Relaxed structures: amorphous SiO2/HfO2 with an oxide layer of 75% Pm and 25% Nb

Each slab has the added oxide between SiO2 below and HfO2 above. Learned potentials melted, quenched and relaxed it. DFT then relaxed only its middle, for up to 12 steps.

A slab (Hf24Nb2O110Pm6Si24), relaxed in r2SCAN:
166
Lattice="10.5 0 0 0 10.5 0 0 0 30" pbc="T T F"
O 3.003 5.303 5.438
O 2.218 7.992 5.472
O 0.328 6.162 5.671
O 0.389 10.054 5.708
O 3.007 0.001 6.001
O 3.948 2.685 5.992
Si 1.937 6.441 5.976
O 8.006 0.011 6.129
O 5.602 4.932 6.218
O 9.13 8.247 6.197
Si 1.809 9.397 6.234
Si 4.059 4.326 6.284
O 8.254 5.712 6.436
Si 9.542 6.713 6.549
Si 9.46 9.825 6.492
Si 3.913 1.186 6.711
O 5.473 0.71 6.867
Si 6.841 5.403 7.216
Si 6.946 0.243 7.373
O 2.064 6.485 7.601
O 3.537 4.511 7.765
O 1.465 8.93 7.796
O 6.519 6.773 8.039
O 9.767 10.467 7.982
O 10.076 6.903 8.076
O 3.166 1.264 8.156
O 6.835 9.361 8.243
O 7.665 1.368 8.324
O 7.048 4.171 8.271
Si 1.074 7.456 8.437
Si 9.141 1.09 8.998
Si 6.793 7.977 9.098
O 10.055 2.446 9.234
Si 3.444 3.901 9.249
O 4.876 3.092 9.474
Si 6.451 3.342 9.498
O 2.097 3.064 9.716
Pm 2.121 0.269 9.908
O 8.175 7.744 9.904
O 1.169 7.376 10.022
O 3.486 5.244 10.142
O 0.195 4.856 10.232
O 5.597 7.932 10.17
Si 0.546 3.28 10.311
O 9.14 0.392 10.417
O 4.063 10.223 10.491
O 7.222 3.165 10.809
O 6.675 0.127 10.921
Si 0.568 6.227 11.053
Si 8.387 7.606 11.526
Si 5.19 10.464 11.588
Si 8.139 0.077 11.662
Si 3.35 5.58 11.725
O 1.078 9.888 11.693
O 0.615 2.693 11.807
O 9.73 6.748 11.778
Si 5.571 7.672 11.786
O 1.79 5.908 12.048
O 4.28 6.814 12.103
O 7.005 6.952 12.124
O 8.488 9.073 12.152
O 3.906 4.272 12.478
O 5.361 9.094 12.546
O 4.863 1.133 12.608
O 8.213 1.095 12.861
Pm 6.495 2.803 13.116
Si 1.137 10.092 13.274
O 1.897 1.064 13.489
Si 0.968 2.431 13.472
O 1.963 3.565 14.031
Si 3.474 4.146 14.094
O 2.107 9.088 14.141
O 10.288 9.979 14.198
O 10.163 2.191 14.312
O 7.839 3.938 14.486
O 4.625 3.179 14.636
O 3.415 5.664 14.63
Pm 4.242 0.028 14.696
O 6.649 1.213 14.84
Hf 8.654 0.927 15.041
O 5.668 7.082 15.528
O 9.62 7.612 15.495
Nb 0.686 8.498 15.585
Si 8.776 4.01 15.844
O 10.295 4.48 15.992
Nb 3.989 6.721 16.192
O 1.84 7.121 16.161
O 8.459 2.455 16.424
O 4.099 8.871 16.4
Pm 5.965 2.805 16.531
O 8.3 10.049 16.518
O 4.463 1.003 16.57
Pm 7.599 7.493 16.657
O 7.883 5.003 16.841
O 4.541 5.02 16.879
O 0.626 9.74 16.937
Pm 0.921 5.315 17.732
Hf 4.411 10.073 18.039
O 6.332 9.087 18.127
O 3.284 6.68 18.261
O 6.313 1.241 18.409
O 9.49 6.66 18.351
Hf 7.887 0.001 18.469
O 2.644 9.177 18.54
O 9.743 0.947 18.622
O 2.82 1.144 18.562
O 6.234 3.889 18.607
O 6.414 6.472 18.587
Hf 1.134 0.044 18.752
O 9.915 3.988 18.915
O 2.648 4.053 18.86
Hf 8.051 5.046 18.952
Hf 4.494 5.087 18.96
O 8.214 8.916 19.75
Hf 2.844 7.799 19.968
Hf 6.32 7.901 19.979
O 4.613 8.949 19.989
Hf 2.967 2.449 20.08
Hf 9.606 2.392 20.075
Hf 6.226 2.451 20.116
Hf 9.839 7.64 20.091
O 0.71 9.111 20.071
O 7.95 3.619 20.401
O 4.585 3.695 20.448
O 1.106 6.519 20.378
O 7.957 1.109 20.48
O 1.039 1.54 20.457
O 4.523 6.468 20.52
O 4.567 1.2 20.56
O 8.087 6.417 20.561
O 2.789 2.367 22.193
O 6.286 2.368 22.189
O 9.787 2.369 22.19
O 2.79 7.615 22.177
O 6.293 7.618 22.176
O 9.796 7.615 22.174
O 2.793 5.085 22.376
O 6.291 5.088 22.369
O 9.791 5.088 22.374
O 2.791 10.34 22.381
O 6.29 10.342 22.384
O 9.792 10.341 22.378
Hf 1.041 0.956 22.672
Hf 4.54 0.957 22.677
Hf 8.042 0.957 22.673
Hf 1.043 6.202 22.657
Hf 4.542 6.204 22.655
Hf 8.042 6.206 22.654
Hf 2.792 3.62 23.775
Hf 6.29 3.623 23.77
Hf 9.789 3.621 23.772
Hf 2.791 8.864 23.764
Hf 6.292 8.866 23.766
Hf 9.793 8.864 23.762
O 1.037 2.322 24.147
O 4.542 2.325 24.15
O 8.039 2.327 24.146
O 1.041 7.566 24.132
O 4.545 7.572 24.128
O 8.044 7.573 24.128
O 1.041 4.765 24.19
O 4.543 4.769 24.19
O 8.038 4.771 24.189
O 1.041 10.009 24.194
O 4.538 10.012 24.199
O 8.044 10.013 24.194

A slab (Hf24Nb2O110Pm6Si24), relaxed in r2SCAN:
166
Lattice="10.5 0 0 0 10.5 0 0 0 29" pbc="T T F"
O 5.545 3.432 5.127
O 0.218 3.483 5.122
O 7.656 1.917 5.196
O 2.867 2.865 5.16
O 0.972 0.906 5.259
O 0.403 8.743 5.316
O 8.999 10.304 5.315
O 10.279 6.094 5.433
O 8.203 4.44 5.531
Si 1.363 2.436 5.649
Si 7.058 3.302 5.744
O 2.228 7.192 5.845
Si 0.024 10.211 5.837
Si 9.795 4.607 5.883
Si 4.264 2.882 6.006
Si 7.805 0.562 6.06
Si 0.621 7.326 6.056
O 6.435 10.212 6.056
O 4.045 9.175 6.306
O 4.459 1.349 6.535
Si 5.028 10.358 6.839
Si 3.308 7.849 6.854
O 4.31 6.599 7.144
O 1.403 2.57 7.27
O 6.815 3.069 7.314
O 4.238 3.925 7.264
O 10.083 4.404 7.494
O 0.079 10.281 7.474
O 8.265 0.832 7.606
O 0.199 7.421 7.64
O 2.075 5.135 7.676
Si 3.682 5.298 7.897
Si 1.043 3.939 8.07
O 2.537 8.238 8.243
O 5.268 10.115 8.418
Si 9.358 0.05 8.527
Si 6.725 3.27 8.914
Si 1.138 7.763 8.913
O 8.688 9.128 8.935
O 5.353 2.454 9.238
O 6.717 4.801 9.47
O 3.977 5.602 9.468
O 8.061 2.733 9.643
O 1.056 3.631 9.628
O 9.729 0.813 9.869
O 1.188 6.434 9.865
O 0.753 8.902 10.023
Si 5.188 9.666 9.955
O 4.491 8.22 10.14
O 7.764 7.065 10.19
Si 8.027 8.645 10.324
Si 4.503 2.047 10.552
Si 4.322 6.687 10.637
O 6.683 9.518 10.565
O 4.306 0.372 10.651
Si 8.996 2.004 10.702
O 2.996 2.607 10.689
Si 7.049 5.733 10.76
Si 1.438 3.139 11.204
O 10.295 2.66 11.413
Si 1.566 6.242 11.423
O 5.635 6.183 11.411
O 9.086 8.899 11.542
Si 0.214 8.859 11.566
O 5.479 2.486 11.734
O 3.097 6.693 11.694
O 1.492 4.702 11.932
O 8.142 1.525 11.993
O 7.957 5.11 11.951
O 0.665 7.37 12.243
O 0.814 9.946 12.577
O 1.721 2.33 12.755
O 5.587 0.069 13.03
Pm 3.257 0.465 13.185
Nb 6.431 1.626 13.267
Si 7.981 4.567 13.496
Pm 9.956 1.457 13.601
O 6.665 3.709 13.831
O 9.336 3.729 13.801
O 4.609 2.171 14.175
O 3.168 9.04 14.256
Pm 2.246 3.877 14.352
O 7.798 1.091 14.517
Pm 1.135 8.274 14.698
O 8.118 5.615 14.77
O 0.803 5.764 14.824
O 4.878 6.662 15.017
O 0.081 10.38 15.294
O 2.545 1.268 15.47
O 0.492 3.06 15.591
Hf 9.867 4.804 15.624
Pm 5.793 4.858 15.827
Hf 4.457 8.381 15.765
O 5.129 10.439 15.82
Nb 4.514 1.669 16.089
O 3.629 3.743 16.125
O 2.484 7.62 16.322
O 6.151 2.4 16.554
O 6.63 8.399 16.635
Pm 7.597 0.152 16.699
Hf 0.85 1.132 16.655
O 9.399 1.641 17.409
O 9.522 5.873 17.373
O 6.845 5.546 17.668
O 9.053 8.969 17.658
Hf 7.797 7.317 17.839
O 4.128 8.677 17.785
O 3.91 1.912 17.938
O 4.195 5.531 17.895
Hf 2.93 3.768 18.088
Hf 2.793 7.092 18.242
O 1.279 2.585 18.292
O 1.62 5.282 18.335
O 0.942 10.451 18.272
O 6.394 0.268 18.739
Hf 10.098 2.061 19.24
O 1.085 7.578 19.169
Hf 10.272 9.163 19.224
Hf 10.377 5.734 19.254
Hf 5.358 1.924 19.391
O 6.395 3.618 19.436
Hf 5.603 5.45 19.356
O 6.498 7.456 19.363
Hf 5.232 9.142 19.365
O 9.502 3.903 19.729
O 9.113 7.265 19.729
O 3.89 3.777 19.829
O 4.118 0.258 19.938
O 9.248 0.32 19.887
O 3.967 7.307 19.89
O 5.176 2.056 21.471
O 10.427 2.057 21.473
O 5.179 5.558 21.473
O 10.429 5.558 21.474
O 5.178 9.056 21.473
O 10.428 9.056 21.472
O 2.649 2.055 21.667
O 7.9 2.054 21.666
O 2.649 5.553 21.668
O 7.9 5.553 21.668
O 2.65 9.052 21.668
O 7.899 9.054 21.668
Hf 3.763 0.304 21.955
Hf 9.013 0.304 21.955
Hf 3.763 3.803 21.956
Hf 9.015 3.803 21.956
Hf 3.764 7.303 21.957
Hf 9.014 7.305 21.956
Hf 1.177 2.052 23.056
Hf 6.427 2.052 23.056
Hf 1.178 5.552 23.058
Hf 6.428 5.552 23.058
Hf 1.178 9.051 23.058
Hf 6.428 9.052 23.056
O 5.131 0.307 23.429
O 10.382 0.306 23.429
O 5.132 3.806 23.428
O 10.381 3.806 23.43
O 5.131 7.306 23.431
O 10.381 7.308 23.432
O 2.323 0.302 23.478
O 7.573 0.302 23.479
O 2.324 3.802 23.482
O 7.574 3.802 23.48
O 2.322 7.3 23.481
O 7.572 7.302 23.48

A slab (Hf24Nb2O110Pm6Si24), relaxed in r2SCAN:
166
Lattice="10.5 0 0 0 10.5 0 0 0 29" pbc="T T F"
O 1.528 5.65 5.072
O 10.086 7.745 5.171
O 4.692 8.739 5.213
O 2.846 0.21 5.321
O 0.362 1.265 5.347
O 2.357 2.89 5.274
O 7.409 8.107 5.26
O 3.949 4.829 5.697
O 2.122 8.178 5.692
O 8.904 10.155 5.741
Si 1.901 1.433 5.835
Si 2.369 4.428 5.827
Si 0.961 7.053 5.754
Si 8.849 8.543 5.893
Si 3.306 9.261 5.919
O 8.444 2.309 5.973
O 6.804 4.389 5.986
Si 5.981 8.136 6.023
Si 9.491 1.085 6.193
Si 5.364 5.053 6.467
O 5.612 6.641 6.507
Si 8.04 3.655 6.796
O 9.398 4.539 7.048
O 1.598 4.3 7.283
O 0.579 6.617 7.271
O 6.166 9.104 7.331
O 1.927 1.31 7.468
O 8.875 8.168 7.467
O 3.611 9.394 7.519
O 9.86 1.13 7.78
Si 0.256 5.11 7.786
O 5.057 4.369 7.898
O 7.438 3.297 8.273
Si 4.966 9.235 8.41
Si 0.757 1.27 8.585
Si 6.119 3.885 8.996
Si 8.961 8.434 9.06
O 5.096 0.059 9.324
O 10.472 4.823 9.338
O 4.898 7.847 9.258
O 0.026 8.205 9.332
O 1.073 0.018 9.605
O 0.917 2.578 9.557
O 8.465 9.93 9.577
O 5.273 2.769 9.776
O 8.222 7.169 9.795
O 6.521 5.13 9.941
O 3.31 5.684 10.092
O 2.58 8.317 10.115
Si 1.13 8.993 10.173
O 9.084 2.203 10.318
Si 3.766 7.205 10.265
Si 5.264 1.237 10.44
Si 10.175 3.52 10.381
Si 8.372 0.739 10.621
Si 7.779 5.875 10.651
O 6.803 1.024 10.964
Pm 2.976 3.581 10.97
O 8.824 4.689 11.099
O 4.013 1.476 11.396
O 0.642 8.773 11.696
O 0.525 3.743 11.796
O 4.496 7.345 11.768
O 9.112 0.182 11.935
O 7.211 6.411 12.084
O 4.329 4.688 12.528
Nb 5.44 6.07 12.832
Si 0.558 8.242 13.194
Pm 9.43 4.579 13.355
Si 9.311 0.247 13.524
O 10.305 6.798 13.595
O 6.83 4.621 13.925
O 2.011 8.005 13.868
O 9.805 1.717 14.006
O 10.324 9.523 13.962
O 7.833 10.389 14.156
O 5.293 7.052 14.441
Pm 4.003 9.074 14.667
O 5.216 0.548 14.822
O 4.584 3.299 14.993
Si 6.148 3.756 15.128
O 7.047 2.444 15.488
Nb 6.827 0.521 15.623
O 2.477 1.64 15.663
Pm 0.978 7.003 15.84
O 9.624 4.44 15.905
Si 3.386 2.906 16.021
Pm 7.168 7.09 16.028
Pm 0.239 1.82 16.054
O 9.343 7.791 16.237
O 2.498 8.815 16.229
O 6.056 9.118 16.199
O 2.319 4.167 16.259
O 6.175 4.791 16.388
O 9.044 0.257 16.511
O 4.032 2.87 17.598
O 6.784 0.717 17.717
Hf 9.502 9.227 17.66
O 0.815 0.24 17.926
Hf 9.409 4.559 17.87
O 0.756 5.619 17.944
O 0.753 8.155 17.896
O 7.683 5.86 18.004
O 4.234 8.109 17.999
O 4.062 0.174 18.052
O 7.611 8.518 18.087
O 0.22 2.986 18.239
Hf 2.466 9.348 18.152
Hf 2.385 4.306 18.328
O 4.144 5.358 18.268
Hf 5.751 9.433 18.309
Hf 6.008 4.359 18.38
O 7.916 3.271 18.478
Hf 7.43 1.563 19.443
Hf 0.712 1.45 19.528
Hf 4.07 1.58 19.464
O 2.394 2.755 19.622
O 5.712 2.789 19.635
Hf 0.648 6.936 19.587
Hf 4.165 6.891 19.602
Hf 7.742 7.095 19.641
O 9.488 8.172 19.692
O 9.288 0.694 19.835
O 2.421 8.036 19.767
O 9.436 5.556 19.938
O 5.902 8.054 19.869
O 2.367 0.257 20.021
O 5.852 0.256 20.025
O 2.31 5.518 20.038
O 6 5.547 20.019
O 0.621 1.457 21.676
O 4.122 1.456 21.678
O 7.624 1.459 21.677
O 0.624 6.705 21.676
O 4.123 6.706 21.673
O 7.622 6.708 21.675
O 0.627 4.18 21.872
O 4.125 4.179 21.873
O 7.625 4.181 21.871
O 0.629 9.431 21.874
O 4.125 9.429 21.873
O 7.625 9.431 21.872
Hf 2.378 0.045 22.163
Hf 5.875 0.045 22.162
Hf 9.377 0.044 22.16
Hf 2.376 5.294 22.16
Hf 5.875 5.295 22.159
Hf 9.376 5.295 22.158
Hf 0.625 2.708 23.261
Hf 4.125 2.709 23.262
Hf 7.626 2.709 23.261
Hf 0.626 7.958 23.26
Hf 4.125 7.957 23.26
Hf 7.624 7.959 23.26
O 2.373 1.417 23.633
O 5.875 1.416 23.633
O 9.375 1.412 23.633
O 2.377 6.666 23.63
O 5.873 6.665 23.63
O 9.374 6.663 23.63
O 2.376 3.857 23.69
O 5.876 3.857 23.687
O 9.375 3.854 23.683
O 2.376 9.106 23.692
O 5.875 9.106 23.688
O 9.376 9.103 23.683

A slab (Hf24Nb2O110Pm6Si24), relaxed in r2SCAN:
166
Lattice="10.5 0 0 0 10.5 0 0 0 29" pbc="T T F"
O 2.196 9.582 5.048
O 3.457 1.497 5.187
O 4.907 9.695 5.206
O 2.229 6.995 5.332
O 3.56 4.339 5.43
O 10.252 8.343 5.563
Si 3.481 10.419 5.618
Si 1.383 8.343 5.766
O 7.583 8.795 5.818
Si 3.714 2.834 6.117
Si 2.72 5.62 6.096
O 10.402 2.577 6.327
Si 6.082 9.27 6.282
O 9.355 0.16 6.403
O 1.267 4.969 6.417
Si 9.071 9.065 6.474
O 5.261 2.635 6.637
O 6.335 0.138 7.098
Si 0.986 3.529 7.091
O 5.471 8.047 7.146
Si 9.438 1.567 7.183
O 2.467 2.821 7.214
O 7.912 2.169 7.336
O 3.667 6.087 7.343
O 3.37 10.364 7.258
O 1.453 8.596 7.372
Si 6.341 1.71 7.453
O 9.073 8.654 8.062
Si 4.519 7.212 8.155
Si 2.511 9.425 8.276
O 0.241 3.894 8.464
O 10.253 1.353 8.577
O 9.43 6.233 8.803
O 3.45 8.221 8.866
O 5.937 1.827 9.022
O 5.556 6.502 9.164
Si 0.112 5.22 9.386
Si 9.145 7.791 9.367
O 1.68 10.247 9.382
Si 0.144 0.151 9.7
O 1.664 5.75 9.667
O 9.932 9.091 10.182
O 7.788 7.689 10.26
Si 6.495 6.646 10.463
Si 5.883 1.472 10.61
O 7.099 5.228 10.864
O 4.324 1.178 11.018
O 10.345 5.129 11.004
O 6.882 0.307 11.075
O 10.363 0.927 11.073
Si 1.456 5.489 11.316
O 6.223 2.8 11.497
O 5.615 7.317 11.596
Si 7.02 4.112 12.042
O 2.106 4.267 12.111
O 1.837 6.855 12.084
O 4.014 9.353 12.059
Pm 8.341 9.547 12.201
Si 3.691 0.435 12.318
O 8.523 3.541 12.339
O 2.096 0.736 12.371
Si 0.531 0.979 12.582
Si 5.035 8.303 12.727
O 0.31 2.468 13.232
O 6.237 4.535 13.361
O 10.114 10.455 13.404
Si 9.476 3.413 13.646
Si 2.367 7.283 13.577
O 8.581 7.801 13.564
O 6.269 8.9 13.566
O 4.324 0.821 13.744
O 4.058 7.366 13.677
O 1.746 8.697 13.887
Nb 2.003 4.06 14.112
O 10.319 4.735 14.091
O 3.788 3.741 14.277
Pm 5.894 2.438 14.352
O 2.223 5.937 14.539
O 8.567 2.978 14.899
Nb 7.559 7.824 15.099
O 7.299 5.997 15.261
Pm 4.934 5.606 15.441
Pm 0.313 9.44 15.53
O 8.207 9.933 15.524
O 1.555 3.239 15.696
Pm 3.807 9.844 15.744
O 1.883 0.553 15.947
O 5.874 0.631 16.009
O 5.71 7.91 16.052
Pm 9.299 5.089 16.162
O 9.151 7.58 16.234
O 5.669 3.536 16.256
O 2.207 8.19 16.265
Si 7.231 0.052 16.636
Hf 1.896 2.011 17.348
O 3.82 1.045 17.567
O 4.067 6.283 17.647
O 0.039 1.106 17.748
O 7.591 1.281 17.685
O 7.956 4.059 17.803
O 7.124 9.357 17.802
Hf 5.272 2.475 17.899
O 0.261 3.663 17.917
O 0.317 6.368 17.859
O 3.538 3.503 17.958
O 0.317 8.962 18.004
O 7.398 6.7 18.074
Hf 2.079 7.721 18.14
O 3.906 8.95 18.058
Hf 5.567 7.647 18.261
Hf 9.153 2.485 18.407
Hf 9.216 7.607 18.377
O 2.033 0.998 19.337
Hf 3.803 4.953 19.393
Hf 3.77 10.406 19.444
O 5.561 0.99 19.462
Hf 0.493 4.984 19.493
Hf 7.378 5.132 19.47
O 2.205 6.215 19.535
Hf 0.324 10.391 19.466
O 5.68 3.663 19.604
Hf 7.286 10.435 19.583
O 5.55 6.181 19.704
O 9.049 1.003 19.837
O 9.19 6.17 19.779
O 5.699 8.943 19.936
O 2.076 8.997 19.892
O 8.994 8.97 19.884
O 9.119 3.675 20.026
O 2.078 3.778 20.04
O 0.347 4.855 21.603
O 3.846 4.854 21.605
O 7.349 4.856 21.604
O 0.347 10.103 21.585
O 3.844 10.102 21.585
O 7.346 10.103 21.587
O 0.348 2.332 21.794
O 3.851 2.329 21.794
O 7.35 2.331 21.795
O 0.347 7.577 21.786
O 3.848 7.577 21.788
O 7.348 7.576 21.787
Hf 2.1 3.446 22.09
Hf 5.599 3.446 22.09
Hf 9.099 3.447 22.09
Hf 2.098 8.694 22.07
Hf 5.598 8.694 22.07
Hf 9.098 8.692 22.07
Hf 0.349 0.857 23.173
Hf 3.849 0.855 23.173
Hf 7.35 0.857 23.174
Hf 0.348 6.113 23.183
Hf 3.848 6.114 23.184
Hf 7.347 6.113 23.184
O 2.099 10.068 23.538
O 5.597 10.068 23.537
O 9.101 10.066 23.538
O 2.099 2.007 23.609
O 5.601 2.006 23.612
O 9.099 2.006 23.611
O 2.096 4.821 23.558
O 5.598 4.822 23.558
O 9.097 4.821 23.559
O 2.097 7.263 23.603
O 5.598 7.264 23.605
O 9.098 7.263 23.605

A slab (Hf24Nb2O110Pm6Si24), relaxed in r2SCAN:
166
Lattice="10.5 0 0 0 10.5 0 0 0 30" pbc="T T F"
O 2.8 1.732 5.415
O 3.78 4.45 5.508
O 2.109 9.531 5.647
O 5.702 6.305 5.763
O 2.849 6.98 5.84
Si 3.501 2.99 6.197
Si 4.111 5.93 6.159
O 8.087 7.658 6.233
Si 2.239 0.499 6.345
O 0.204 7.961 6.545
Si 1.842 8.138 6.489
O 8.111 5.045 6.636
Si 7.133 6.383 6.635
O 4.866 2.257 6.687
O 0.777 1.049 6.772
O 9.102 10.183 6.75
Si 9.228 8.556 7.003
O 8.94 2.442 7.06
Si 9.775 1.052 7.359
O 2.535 3.349 7.462
O 3.264 0.193 7.627
Si 8.142 3.76 7.661
O 4.159 5.885 7.782
O 6.579 3.515 7.939
O 2.259 8.384 8.058
Si 5.511 2.351 8.161
O 6.653 6.576 8.177
O 4.837 8.443 8.191
Si 3.508 9.333 8.521
Si 5.133 6.892 8.626
O 8.918 8.432 8.593
O 6.283 1.079 8.807
O 9.939 0.973 8.979
Si 2.794 3.078 9.031
O 4.367 2.756 9.23
O 8.663 4.085 9.172
O 1.822 1.842 9.31
O 3.563 9.88 10.016
Si 0.498 1.468 10.115
Si 8.621 8.74 10.148
O 2.424 4.159 10.213
O 4.867 6.462 10.153
Si 6.849 0.905 10.308
O 7.87 10.184 10.334
Si 8.787 3.393 10.614
O 7.564 2.287 10.79
O 10.236 2.719 10.803
O 7.576 7.755 10.935
O 10.02 8.65 10.935
O 1.046 0.538 11.313
O 5.555 0.802 11.279
Si 4.425 10.122 11.363
O 5.275 8.797 11.547
Si 4.462 6.222 11.709
Si 2.716 3.839 11.816
O 8.487 4.348 11.844
O 3.037 2.25 11.939
O 3.053 6.952 11.99
O 4.2 4.618 12.083
Si 6.557 8.056 12.166
Si 2.159 0.947 12.448
O 3.377 10.371 12.543
O 5.823 6.631 12.587
Si 10.172 8.683 12.575
O 1.526 4.032 12.868
O 1.261 8.703 12.97
O 9.493 10.118 12.996
Pm 6.759 3.337 13.072
O 9.341 7.492 13.261
Si 2.269 7.439 13.378
O 7.098 9.009 13.399
Pm 9.961 5.329 13.5
O 7.468 1.272 13.688
O 1.447 1.204 13.857
Si 8.137 10.328 13.876
O 1.34 6.38 14.059
O 7.751 4.716 14.347
O 3.556 7.867 14.271
Hf 1.541 2.983 14.928
O 10.305 3.797 15.238
O 3.216 4.028 15.301
O 8.588 9.911 15.386
Pm 7.323 7.976 15.785
Nb 3.887 8.178 16.144
O 5.406 9.21 16.077
Pm 0.481 10.135 16.204
O 2.456 9.3 16.34
O 5.794 3.814 16.442
O 1.599 1.703 16.463
Pm 8.299 4.447 16.469
O 8.952 6.612 16.54
O 5.422 6.538 16.55
Nb 4.215 4.763 16.697
O 2.823 6.456 16.668
O 3.6 3.264 17.959
Pm 5.721 1.746 18.145
O 0.428 8.255 18.118
O 7.792 3.031 18.23
O 7.39 8.182 18.183
O 3.992 8.167 18.308
O 0.311 0.403 18.352
O 7.651 0.44 18.379
O 3.754 0.541 18.379
O 0.28 2.96 18.434
O 7.433 5.635 18.447
O 0.423 5.703 18.438
Hf 2.092 1.771 18.529
O 4.088 5.608 18.564
Hf 2.111 6.94 18.577
Hf 9.221 6.972 18.578
Hf 5.739 6.962 18.76
Hf 9.202 1.748 18.949
O 5.651 3.215 19.858
Hf 0.413 4.336 19.945
Hf 0.451 9.527 19.911
Hf 7.406 9.603 19.863
Hf 3.936 9.664 19.86
Hf 3.899 4.225 19.998
Hf 7.431 4.296 19.961
O 2.174 8.425 20.027
O 9.178 8.446 20.02
O 2.192 3.133 20.101
O 5.694 8.439 20.123
O 5.683 0.428 20.283
O 2.085 0.461 20.311
O 2.191 5.694 20.315
O 9.183 5.708 20.326
O 9.15 3.16 20.392
O 5.751 5.711 20.422
O 9.215 0.416 20.451
O 0.43 4.554 22.039
O 3.931 4.553 22.035
O 7.431 4.552 22.037
O 0.43 9.804 22.035
O 3.932 9.802 22.036
O 7.431 9.803 22.037
O 0.431 1.831 22.233
O 3.931 1.829 22.232
O 7.432 1.83 22.233
O 0.432 7.082 22.23
O 3.931 7.08 22.233
O 7.433 7.079 22.233
Hf 2.18 0.718 22.518
Hf 5.681 0.717 22.52
Hf 9.18 0.718 22.52
Hf 2.18 5.968 22.521
Hf 5.681 5.968 22.521
Hf 9.182 5.967 22.52
Hf 0.431 3.303 23.621
Hf 3.931 3.303 23.619
Hf 7.431 3.305 23.621
Hf 0.432 8.553 23.619
Hf 3.932 8.553 23.62
Hf 7.433 8.552 23.62
O 2.18 2.157 24.044
O 5.681 2.157 24.045
O 9.182 2.159 24.046
O 2.184 4.598 23.993
O 5.677 4.598 23.994
O 9.178 4.599 23.995
O 2.18 7.407 24.045
O 5.682 7.407 24.045
O 9.184 7.407 24.046
O 2.179 9.848 23.991
O 5.681 9.848 23.994
O 9.18 9.848 23.993
